Relaxed surfaces of Fe3Co4Si (I4/mmm)

Miller indices refer to the conventional cell with roughly a = 3.9 Å, c = 11.5 Å. A slab's termination, or an adsorbate's site, needn't be the most stable one. Unless it was free, the lattice is the bulk crystal's, which may come from another functional.

A (114) slab (20 Co, 15 Fe and 5 Si atoms, net moment 71.7 μB), relaxed in RPBE:
40
Lattice="5.6861 0 0 2.843 8.0864 0 0 0 22.2654" pbc="T T F"
Fe 5.686 4.075 7.021
Si 2.843 0.021 7.106
Fe 5.686 0.041 7.062
Fe 2.843 4.117 7.068
Co 1.453 2.052 7.18
Co 4.233 2.052 7.18
Co 4.275 6.119 7.23
Co 7.097 6.119 7.23
Co 1.406 0.035 9.128
Co 4.28 0.035 9.128
Fe 2.843 2.048 9.096
Fe 5.686 2.089 9.08
Co 4.264 4.101 9.109
Co 7.108 4.101 9.109
Si 2.843 6.111 9.117
Fe 5.686 6.11 9.118
Fe 5.686 0.03 11.124
Fe 2.843 0.06 11.141
Co 1.42 2.086 11.137
Co 4.266 2.086 11.137
Fe 2.843 4.088 11.133
Si 5.686 4.088 11.133
Co 4.266 6.09 11.128
Co 7.106 6.09 11.128
Co 1.437 0.055 13.137
Co 4.249 0.055 13.137
Si 2.843 2.065 13.149
Fe 5.686 2.067 13.147
Co 4.264 4.075 13.156
Co 7.108 4.075 13.156
Fe 2.843 6.128 13.169
Fe 5.686 6.087 13.185
Co 1.411 2.057 15.035
Co 4.275 2.057 15.035
Co 4.233 6.124 15.086
Co 7.139 6.124 15.086
Fe 2.843 0.049 15.204
Si 5.686 0.069 15.16
Fe 2.843 4.06 15.198
Fe 5.686 4.101 15.245

A (114) slab with H2O added as an adsorbate (40 Co, 30 Fe, 2 H, 1 O and 10 Si atoms, net moment 142.5 μB), relaxed in RPBE with the first 48 atoms held:
83
Lattice="2.843 8.0864 0 -11.3721 0 0 0 0 22.2654" pbc="T T F"
Fe -5.686 0.041 5.812
Fe 0 0.041 5.812
Fe -8.529 4.117 5.818
Fe -5.686 4.075 5.771
Fe -2.843 4.117 5.818
Fe 0 4.075 5.771
Si -8.529 0.021 5.856
Si -2.843 0.021 5.856
Co -9.92 2.052 5.93
Co -7.139 2.052 5.93
Co -4.233 2.052 5.93
Co -1.453 2.052 5.93
Co -7.097 6.119 5.98
Co -4.275 6.119 5.98
Co -1.411 6.119 5.98
Co 1.411 6.119 5.98
Fe -8.529 2.048 7.846
Fe -2.843 2.048 7.846
Fe -5.686 2.089 7.83
Fe 0 2.089 7.83
Co -9.966 0.035 7.878
Co -7.092 0.035 7.878
Co -4.28 0.035 7.878
Co -1.406 0.035 7.878
Co -7.108 4.101 7.859
Co -4.264 4.101 7.859
Co -1.422 4.101 7.859
Co 1.422 4.101 7.859
Si -8.529 6.111 7.867
Fe -5.686 6.11 7.868
Si -2.843 6.111 7.867
Fe 0 6.11 7.868
Fe -5.686 0.03 9.874
Fe 0 0.03 9.874
Fe -8.529 0.06 9.891
Fe -2.843 0.06 9.891
Co -9.952 2.086 9.887
Co -7.106 2.086 9.887
Co -4.266 2.086 9.887
Co -1.42 2.086 9.887
Fe -8.529 4.088 9.883
Si -5.686 4.088 9.883
Fe -2.843 4.088 9.883
Si 0 4.088 9.883
Co -7.106 6.09 9.878
Co -4.266 6.09 9.878
Co -1.42 6.09 9.878
Co 1.42 6.09 9.878
Co -9.938 0.053 11.88
Co -7.121 0.054 11.882
Co -4.251 0.054 11.886
Co -1.435 0.055 11.884
Si -8.529 2.07 11.905
Fe -5.686 2.07 11.891
Si -2.842 2.062 11.898
Fe 0 2.07 11.892
Co -9.936 4.073 11.92
Co -7.121 4.075 11.92
Co -4.261 4.074 11.898
Co -1.424 4.075 11.899
Fe -8.529 6.121 11.928
Fe -5.687 6.086 11.932
Fe -2.844 6.129 11.917
Fe 0.001 6.086 11.933
Co -9.975 2.047 13.777
Co -7.082 2.049 13.777
Co -4.276 2.056 13.783
Co -1.411 2.054 13.784
Co -7.121 6.131 13.828
Co -4.235 6.123 13.833
Co -1.453 6.127 13.834
Co 1.437 6.128 13.828
Fe -8.526 0.058 13.946
Si -5.688 0.069 13.912
Si -0.001 0.065 13.908
Fe -2.842 4.06 13.946
Fe -2.844 0.051 13.952
Fe -5.675 4.099 13.967
Fe -0.012 4.1 13.968
Fe -8.528 4.059 14.09
O -8.525 3.887 16.38
H -9.307 3.325 16.54
H -7.765 3.293 16.531

A (114) slab with NH3 added as an adsorbate (40 Co, 30 Fe, 3 H, 1 N and 10 Si atoms, net moment 142.4 μB), relaxed in RPBE with the first 48 atoms held:
84
Lattice="2.843 8.0864 0 -11.3721 0 0 0 0 22.2654" pbc="T T F"
Fe -5.686 0.041 5.812
Fe 0 0.041 5.812
Fe -8.529 4.117 5.818
Fe -5.686 4.075 5.771
Fe -2.843 4.117 5.818
Fe 0 4.075 5.771
Si -8.529 0.021 5.856
Si -2.843 0.021 5.856
Co -9.92 2.052 5.93
Co -7.139 2.052 5.93
Co -4.233 2.052 5.93
Co -1.453 2.052 5.93
Co -7.097 6.119 5.98
Co -4.275 6.119 5.98
Co -1.411 6.119 5.98
Co 1.411 6.119 5.98
Fe -8.529 2.048 7.846
Fe -2.843 2.048 7.846
Fe -5.686 2.089 7.83
Fe 0 2.089 7.83
Co -9.966 0.035 7.878
Co -7.092 0.035 7.878
Co -4.28 0.035 7.878
Co -1.406 0.035 7.878
Co -7.108 4.101 7.859
Co -4.264 4.101 7.859
Co -1.422 4.101 7.859
Co 1.422 4.101 7.859
Si -8.529 6.111 7.867
Fe -5.686 6.11 7.868
Si -2.843 6.111 7.867
Fe 0 6.11 7.868
Fe -5.686 0.03 9.874
Fe 0 0.03 9.874
Fe -8.529 0.06 9.891
Fe -2.843 0.06 9.891
Co -9.952 2.086 9.887
Co -7.106 2.086 9.887
Co -4.266 2.086 9.887
Co -1.42 2.086 9.887
Fe -8.529 4.088 9.883
Si -5.686 4.088 9.883
Fe -2.843 4.088 9.883
Si 0 4.088 9.883
Co -7.106 6.09 9.878
Co -4.266 6.09 9.878
Co -1.42 6.09 9.878
Co 1.42 6.09 9.878
Co -9.937 0.053 11.885
Co -7.12 0.054 11.882
Co -4.252 0.052 11.878
Co -1.436 0.052 11.881
Si -8.529 2.06 11.898
Fe -5.683 2.07 11.893
Si -2.843 2.074 11.909
Fe -0.002 2.069 11.893
Co -7.111 4.075 11.898
Co -4.248 4.073 11.92
Co -1.438 4.074 11.92
Co 1.426 4.074 11.898
Fe -8.53 6.129 11.918
Fe -5.685 6.084 11.93
Fe -2.843 6.119 11.925
Fe -0.001 6.084 11.929
Co -4.288 2.044 13.781
Co -1.397 2.047 13.781
Co -9.962 2.055 13.783
Co -7.098 2.052 13.783
Co -7.136 6.126 13.834
Co -4.252 6.129 13.823
Co -1.433 6.131 13.822
Co 1.449 6.122 13.834
Si -5.688 0.061 13.908
Fe -2.843 0.054 13.942
Si -0.001 0.066 13.911
Fe -8.528 4.06 13.947
Fe -8.528 0.049 13.952
Fe -5.697 4.099 13.96
Fe 0.01 4.099 13.96
Fe -2.842 4.058 14.131
N -2.837 4.016 16.313
H -2.78 3.05 16.642
H -3.69 4.43 16.695
H -2.039 4.528 16.697

A (114) slab with NH3 added as an adsorbate (40 Co, 30 Fe, 3 H, 1 N and 10 Si atoms, net moment 142.6 μB), relaxed in RPBE with the first 48 atoms held:
84
Lattice="2.843 8.0864 0 -11.3721 0 0 0 0 22.2654" pbc="T T F"
Fe -5.686 0.041 5.812
Fe 0 0.041 5.812
Fe -8.529 4.117 5.818
Fe -5.686 4.075 5.771
Fe -2.843 4.117 5.818
Fe 0 4.075 5.771
Si -8.529 0.021 5.856
Si -2.843 0.021 5.856
Co -9.92 2.052 5.93
Co -7.139 2.052 5.93
Co -4.233 2.052 5.93
Co -1.453 2.052 5.93
Co -7.097 6.119 5.98
Co -4.275 6.119 5.98
Co -1.411 6.119 5.98
Co 1.411 6.119 5.98
Fe -8.529 2.048 7.846
Fe -2.843 2.048 7.846
Fe -5.686 2.089 7.83
Fe 0 2.089 7.83
Co -9.966 0.035 7.878
Co -7.092 0.035 7.878
Co -4.28 0.035 7.878
Co -1.406 0.035 7.878
Co -7.108 4.101 7.859
Co -4.264 4.101 7.859
Co -1.422 4.101 7.859
Co 1.422 4.101 7.859
Si -8.529 6.111 7.867
Fe -5.686 6.11 7.868
Si -2.843 6.111 7.867
Fe 0 6.11 7.868
Fe -5.686 0.03 9.874
Fe 0 0.03 9.874
Fe -8.529 0.06 9.891
Fe -2.843 0.06 9.891
Co -9.952 2.086 9.887
Co -7.106 2.086 9.887
Co -4.266 2.086 9.887
Co -1.42 2.086 9.887
Fe -8.529 4.088 9.883
Si -5.686 4.088 9.883
Fe -2.843 4.088 9.883
Si 0 4.088 9.883
Co -7.106 6.09 9.878
Co -4.266 6.09 9.878
Co -1.42 6.09 9.878
Co 1.42 6.09 9.878
Co -9.941 0.035 11.905
Co -7.117 0.055 11.883
Co -4.252 0.058 11.885
Co -1.444 0.055 11.878
Si -8.53 2.063 11.894
Fe -5.684 2.07 11.89
Si -2.843 2.065 11.892
Fe -0.001 2.065 11.893
Co -7.108 4.091 11.911
Co -4.263 4.078 11.9
Co -1.422 4.073 11.901
Co 1.419 4.074 11.902
Fe -2.839 6.128 11.912
Fe -0.002 6.087 11.927
Fe -8.515 6.13 11.957
Fe -5.69 6.091 11.955
Co -9.964 2.048 13.781
Co -7.091 2.067 13.78
Co -4.269 2.058 13.779
Co -1.426 2.067 13.778
Co -4.213 6.132 13.829
Co -1.448 6.124 13.833
Co 1.423 6.12 13.833
Fe -8.48 0.069 13.929
Si -5.677 0.074 13.918
Si -0.051 0.085 13.878
Fe -8.554 4.046 13.921
Fe -2.838 4.066 13.948
Fe -2.853 0.048 13.953
Fe -5.659 4.089 13.964
Fe -0.009 4.097 13.994
Co -7.12 6.129 14.002
N -7.081 6.153 16.191
H -7.288 7.09 16.544
H -7.796 5.526 16.566
H -6.18 5.867 16.581

A (114) slab (40 Co, 30 Fe and 10 Si atoms, net moment 142.6 μB), relaxed in RPBE with the first 48 atoms held:
80
Lattice="2.843 8.0864 0 -11.3721 0 0 0 0 22.2654" pbc="T T F"
Fe -5.686 0.041 5.812
Fe 0 0.041 5.812
Fe -8.529 4.117 5.818
Fe -5.686 4.075 5.771
Fe -2.843 4.117 5.818
Fe 0 4.075 5.771
Si -8.529 0.021 5.856
Si -2.843 0.021 5.856
Co -9.92 2.052 5.93
Co -7.139 2.052 5.93
Co -4.233 2.052 5.93
Co -1.453 2.052 5.93
Co -7.097 6.119 5.98
Co -4.275 6.119 5.98
Co -1.411 6.119 5.98
Co 1.411 6.119 5.98
Fe -8.529 2.048 7.846
Fe -2.843 2.048 7.846
Fe -5.686 2.089 7.83
Fe 0 2.089 7.83
Co -9.966 0.035 7.878
Co -7.092 0.035 7.878
Co -4.28 0.035 7.878
Co -1.406 0.035 7.878
Co -7.108 4.101 7.859
Co -4.264 4.101 7.859
Co -1.422 4.101 7.859
Co 1.422 4.101 7.859
Si -8.529 6.111 7.867
Fe -5.686 6.11 7.868
Si -2.843 6.111 7.867
Fe 0 6.11 7.868
Fe -5.686 0.03 9.874
Fe 0 0.03 9.874
Fe -8.529 0.06 9.891
Fe -2.843 0.06 9.891
Co -9.952 2.086 9.887
Co -7.106 2.086 9.887
Co -4.266 2.086 9.887
Co -1.42 2.086 9.887
Fe -8.529 4.088 9.883
Si -5.686 4.088 9.883
Fe -2.843 4.088 9.883
Si 0 4.088 9.883
Co -7.106 6.09 9.878
Co -4.266 6.09 9.878
Co -1.42 6.09 9.878
Co 1.42 6.09 9.878
Co -9.936 0.054 11.886
Co -7.122 0.055 11.887
Co -4.25 0.054 11.886
Co -1.436 0.055 11.887
Si -8.529 2.064 11.899
Fe -5.686 2.067 11.895
Si -2.843 2.065 11.899
Fe 0 2.067 11.895
Co -7.107 4.075 11.904
Co -4.264 4.074 11.905
Co -1.422 4.075 11.905
Co 1.422 4.074 11.904
Fe -8.53 6.127 11.919
Fe -5.686 6.087 11.936
Fe -2.844 6.126 11.92
Fe 0 6.087 11.936
Co -9.961 2.056 13.782
Co -7.097 2.056 13.783
Co -4.275 2.056 13.782
Co -1.411 2.056 13.783
Co -7.139 6.125 13.836
Co -4.235 6.122 13.835
Co -1.452 6.125 13.836
Co 1.452 6.122 13.835
Si -5.687 0.067 13.911
Si -0.001 0.068 13.91
Fe -8.528 4.059 13.948
Fe -8.528 0.048 13.954
Fe -2.843 0.048 13.954
Fe -5.686 4.1 13.994
Fe -2.842 4.059 13.956
Fe -0.001 4.1 13.994
